Relaxed structures from a DFT study of the etch step (*Ge)(*Si)(*SiCl)GeCl + Cl2(g) → (*Si)(*SiCl)GeCl2 + *GeCl (Cl2 breaking the Ge-Ge back bond) on Si0.5Ge0.5(100)-(2×1), with one Cl on each dimer atom

They can include metastable forms, forms that only their symmetry keeps from distorting, and reference structures, such as a clean host or a free molecule. Many lattices were held, and may come from another functional. Learned potentials proposed many of the starting structures, and made any amorphous part.

A slab (10 Cl, 28 Ge, 16 H and 28 Si atoms), relaxed in r2SCAN+rVV10 with the first 32 atoms held:
82
Lattice="11.0667 0 0 0 11.0667 0 0 0 27.5" pbc="T T F"
H 3.596 0.844 6.008
H 9.13 0.837 6.005
H 4.705 1.918 6.013
H 10.255 1.961 6.027
H 0.814 3.578 6.035
H 6.37 3.603 6.013
H 1.926 4.693 6.019
H 7.489 4.716 6.039
H 9.122 6.337 6.039
H 3.593 6.367 6
H 4.722 7.495 6.027
H 10.248 7.492 6.04
H 0.82 9.111 6.042
H 6.348 9.117 6.04
H 1.931 10.231 6.012
H 7.464 10.232 6.009
Ge 2.767 0 6.954
Ge 8.3 0 6.954
Si 0 2.767 6.954
Ge 5.533 2.767 6.954
Ge 2.767 5.533 6.954
Si 8.3 5.533 6.954
Si 0 8.3 6.954
Si 5.533 8.3 6.954
Si 1.383 1.383 8.337
Ge 6.917 1.383 8.337
Si 4.15 4.15 8.337
Ge 9.683 4.15 8.337
Si 1.383 6.917 8.337
Si 6.917 6.917 8.337
Ge 4.15 9.683 8.337
Ge 9.683 9.683 8.337
Si 2.724 2.806 9.667
Si 0.052 5.513 9.699
Ge 5.537 5.532 9.722
Ge 2.753 8.283 9.741
Si 8.257 8.3 9.682
Si 5.546 11.048 9.713
Ge 0.003 0.043 9.761
Ge 8.332 2.743 9.786
Ge 4.111 1.383 10.992
Ge 9.662 6.898 10.989
Si 1.367 4.123 11.122
Si 6.937 4.165 11.071
Si 1.401 9.703 11.069
Si 9.718 1.4 11.222
Ge 4.162 6.921 11.216
Ge 6.904 9.663 11.161
Ge 5.534 2.773 12.378
Si 8.281 5.542 12.379
Ge 11.055 8.32 12.376
Si 2.769 11.052 12.386
Si 0.041 2.761 12.568
Ge 2.727 5.488 12.6
Si 5.537 8.305 12.639
Ge 8.341 11.058 12.619
Si 1.434 1.291 13.834
Ge 6.837 1.413 13.934
Ge 9.661 4.227 13.865
Si 6.972 6.847 13.851
Ge 1.298 6.962 13.928
Si 9.775 9.629 13.908
Si 4.104 9.764 13.856
Ge 4.221 4.102 13.954
Si 5.022 0.435 15.136
Ge 3.275 2.173 15.122
Ge 7.769 3.326 15.137
Si 6.049 5.1 15.133
Ge 8.813 7.778 15.1
Ge 2.25 8.875 15.107
Si 0.482 10.604 15.091
Si 10.551 6.036 15.156
Cl 11.046 0.057 17.005
Cl 5.576 5.629 17.047
Cl 5.516 10.984 17.049
Cl 11.009 5.541 17.082
Cl 8.26 8.301 17.13
Cl 2.704 2.614 17.177
Cl 8.278 2.851 17.189
Cl 2.745 8.383 17.154
Cl 2.779 5.074 19.172
Cl 2.608 6.643 20.392

A slab (10 Cl, 28 Ge, 16 H and 28 Si atoms), relaxed in r2SCAN+rVV10 with the first 32 atoms held:
82
Lattice="11.0667 0 0 0 11.0667 0 0 0 27.5" pbc="T T F"
H 3.596 0.844 6.008
H 9.13 0.837 6.005
H 4.705 1.918 6.013
H 10.255 1.961 6.027
H 0.814 3.578 6.035
H 6.37 3.603 6.013
H 1.926 4.693 6.019
H 7.489 4.716 6.039
H 9.122 6.337 6.039
H 3.593 6.367 6
H 4.722 7.495 6.027
H 10.248 7.492 6.04
H 0.82 9.111 6.042
H 6.348 9.117 6.04
H 1.931 10.231 6.012
H 7.464 10.232 6.009
Ge 2.767 0 6.954
Ge 8.3 0 6.954
Si 0 2.767 6.954
Ge 5.533 2.767 6.954
Ge 2.767 5.533 6.954
Si 8.3 5.533 6.954
Si 0 8.3 6.954
Si 5.533 8.3 6.954
Si 1.383 1.383 8.337
Ge 6.917 1.383 8.337
Si 4.15 4.15 8.337
Ge 9.683 4.15 8.337
Si 1.383 6.917 8.337
Si 6.917 6.917 8.337
Ge 4.15 9.683 8.337
Ge 9.683 9.683 8.337
Si 2.724 2.812 9.668
Si 0.059 5.512 9.7
Ge 5.528 5.534 9.721
Ge 2.755 8.275 9.74
Si 8.262 8.294 9.682
Si 5.543 11.051 9.712
Ge 0.007 0.038 9.76
Ge 8.324 2.75 9.785
Ge 4.109 1.391 10.992
Ge 9.671 6.892 10.993
Si 1.383 4.139 11.134
Si 6.924 4.167 11.072
Si 1.404 9.691 11.069
Ge 6.895 9.652 11.148
Si 9.726 1.411 11.207
Ge 4.146 6.906 11.229
Ge 5.516 2.791 12.395
Si 8.277 5.539 12.371
Ge 0.005 8.299 12.39
Si 2.769 11.051 12.374
Si 0.053 2.775 12.555
Si 5.521 8.291 12.629
Ge 8.339 11.059 12.57
Ge 2.728 5.488 12.669
Si 1.44 1.303 13.813
Ge 9.667 4.229 13.849
Si 6.957 6.838 13.837
Si 4.091 9.75 13.842
Ge 6.843 1.394 13.889
Si 9.762 9.642 13.858
Ge 4.228 4.089 14.047
Ge 1.283 6.966 14.025
Si 5.059 0.393 15.105
Ge 3.294 2.093 15.146
Ge 7.806 3.266 15.105
Ge 8.773 7.827 15.059
Ge 2.213 8.954 15.128
Si 0.431 10.649 15.052
Si 6.133 5.067 15.159
Si 10.459 6.057 15.179
Cl 2.748 5.516 16.555
Cl 10.929 0.112 16.942
Cl 5.608 10.954 17.004
Cl 8.292 2.714 17.142
Cl 5.982 5.589 17.13
Cl 8.243 8.427 17.073
Cl 2.754 2.248 17.239
Cl 10.584 5.568 17.159
Cl 2.703 8.795 17.229
Cl 2.748 5.522 18.547

A slab (10 Cl, 28 Ge, 16 H and 28 Si atoms), relaxed in r2SCAN+rVV10 with the first 32 atoms held:
82
Lattice="11.0667 0 0 0 11.0667 0 0 0 27.5" pbc="T T F"
H 3.596 0.844 6.008
H 9.13 0.837 6.005
H 4.705 1.918 6.013
H 10.255 1.961 6.027
H 0.814 3.578 6.035
H 6.37 3.603 6.013
H 1.926 4.693 6.019
H 7.489 4.716 6.039
H 9.122 6.337 6.039
H 3.593 6.367 6
H 4.722 7.495 6.027
H 10.248 7.492 6.04
H 0.82 9.111 6.042
H 6.348 9.117 6.04
H 1.931 10.231 6.012
H 7.464 10.232 6.009
Ge 2.767 0 6.954
Ge 8.3 0 6.954
Si 0 2.767 6.954
Ge 5.533 2.767 6.954
Ge 2.767 5.533 6.954
Si 8.3 5.533 6.954
Si 0 8.3 6.954
Si 5.533 8.3 6.954
Si 1.383 1.383 8.337
Ge 6.917 1.383 8.337
Si 4.15 4.15 8.337
Ge 9.683 4.15 8.337
Si 1.383 6.917 8.337
Si 6.917 6.917 8.337
Ge 4.15 9.683 8.337
Ge 9.683 9.683 8.337
Si 2.723 2.806 9.666
Si 0.051 5.512 9.7
Ge 5.537 5.532 9.722
Ge 2.754 8.281 9.74
Si 8.257 8.299 9.682
Si 5.547 11.047 9.713
Ge 0.003 0.044 9.761
Ge 8.332 2.743 9.785
Ge 4.109 1.382 10.989
Ge 9.659 6.895 10.99
Si 1.364 4.12 11.121
Si 6.936 4.163 11.07
Si 1.4 9.701 11.068
Si 9.715 1.399 11.223
Ge 4.16 6.919 11.217
Ge 6.903 9.661 11.161
Ge 5.533 2.771 12.375
Si 8.278 5.539 12.381
Ge 11.052 8.32 12.375
Si 2.768 11.052 12.384
Si 0.038 2.759 12.569
Ge 2.727 5.482 12.597
Si 5.537 8.302 12.639
Ge 8.337 11.057 12.621
Si 1.432 1.289 13.833
Ge 6.827 1.406 13.936
Ge 4.217 4.093 13.949
Ge 9.655 4.22 13.867
Si 6.968 6.842 13.854
Ge 1.29 6.95 13.923
Si 9.77 9.627 13.908
Si 4.103 9.763 13.853
Si 5.009 0.434 15.143
Ge 3.266 2.175 15.129
Ge 7.761 3.317 15.139
Si 6.044 5.091 15.133
Ge 8.809 7.778 15.101
Ge 2.244 8.868 15.087
Si 0.48 10.601 15.088
Si 10.543 6.031 15.156
Cl 0.001 0.045 17.009
Cl 5.568 5.62 17.047
Cl 11.009 5.538 17.081
Cl 8.262 8.315 17.128
Cl 2.762 8.414 17.149
Cl 5.494 10.984 17.059
Cl 2.713 2.678 17.163
Cl 8.274 2.83 17.188
Cl 2.779 5.934 19.204
Cl 3.177 4.413 20.428

A slab (10 Cl, 28 Ge, 16 H and 28 Si atoms), relaxed in r2SCAN+rVV10 with the first 32 atoms held:
82
Lattice="11.0667 0 0 0 11.0667 0 0 0 27.5" pbc="T T F"
H 3.596 0.844 6.008
H 9.13 0.837 6.006
H 4.704 1.918 6.013
H 10.255 1.961 6.027
H 0.814 3.578 6.035
H 6.37 3.603 6.013
H 1.926 4.693 6.019
H 7.489 4.716 6.039
H 9.122 6.337 6.039
H 3.593 6.368 6
H 4.722 7.494 6.027
H 10.248 7.492 6.04
H 0.82 9.111 6.042
H 6.348 9.117 6.04
H 1.931 10.231 6.012
H 7.464 10.232 6.009
Ge 2.767 0 6.954
Ge 8.3 0 6.954
Si 0 2.767 6.954
Ge 5.533 2.767 6.954
Ge 2.767 5.533 6.954
Si 8.3 5.533 6.954
Si 0 8.3 6.954
Si 5.533 8.3 6.954
Si 1.383 1.383 8.337
Ge 6.917 1.383 8.337
Si 4.15 4.15 8.337
Ge 9.683 4.15 8.337
Si 1.383 6.917 8.337
Si 6.917 6.917 8.337
Ge 4.15 9.683 8.337
Ge 9.683 9.683 8.337
Si 2.738 2.765 9.635
Si 0.032 5.543 9.68
Ge 5.525 5.555 9.718
Ge 2.752 8.29 9.748
Si 8.263 8.296 9.73
Si 5.544 11.038 9.716
Ge 0.008 0.035 9.771
Ge 8.336 2.743 9.779
Ge 4.119 1.366 11.004
Si 1.327 4.076 10.984
Si 6.955 4.201 11.033
Ge 9.729 6.936 11.078
Si 1.437 9.729 11.104
Si 9.704 1.381 11.22
Ge 4.141 6.93 11.235
Ge 6.839 9.64 11.207
Ge 5.582 2.777 12.312
Ge 2.721 5.332 12.429
Si 8.254 5.585 12.38
Si 2.753 0.028 12.461
Si 0.004 2.828 12.494
Ge 0.131 8.35 12.525
Ge 8.338 11.012 12.614
Si 5.424 8.331 12.76
Si 1.43 1.473 13.785
Ge 9.592 4.215 13.833
Ge 6.835 1.411 13.871
Ge 4.26 4.094 13.851
Ge 1.322 6.624 13.912
Si 6.966 6.893 13.876
Si 9.798 9.65 13.965
Si 3.955 9.815 14.066
Ge 3.303 2.272 15.139
Ge 7.703 3.32 15.124
Si 6.034 5.115 15.084
Si 0.222 11.054 15.096
Si 5.062 0.5 15.162
Si 10.499 5.935 15.209
Cl 3.118 6.873 15.245
Ge 8.841 7.771 15.153
Ge 2.086 9.748 15.826
Cl 10.415 0.861 16.721
Cl 0.858 8.27 16.92
Cl 6.018 11.051 16.901
Cl 5.596 5.596 17.023
Cl 2.715 3.081 17.06
Cl 10.845 5.183 17.067
Cl 8.003 3.015 17.249
Cl 8.265 8.22 17.19
Cl 2.853 10.741 17.588
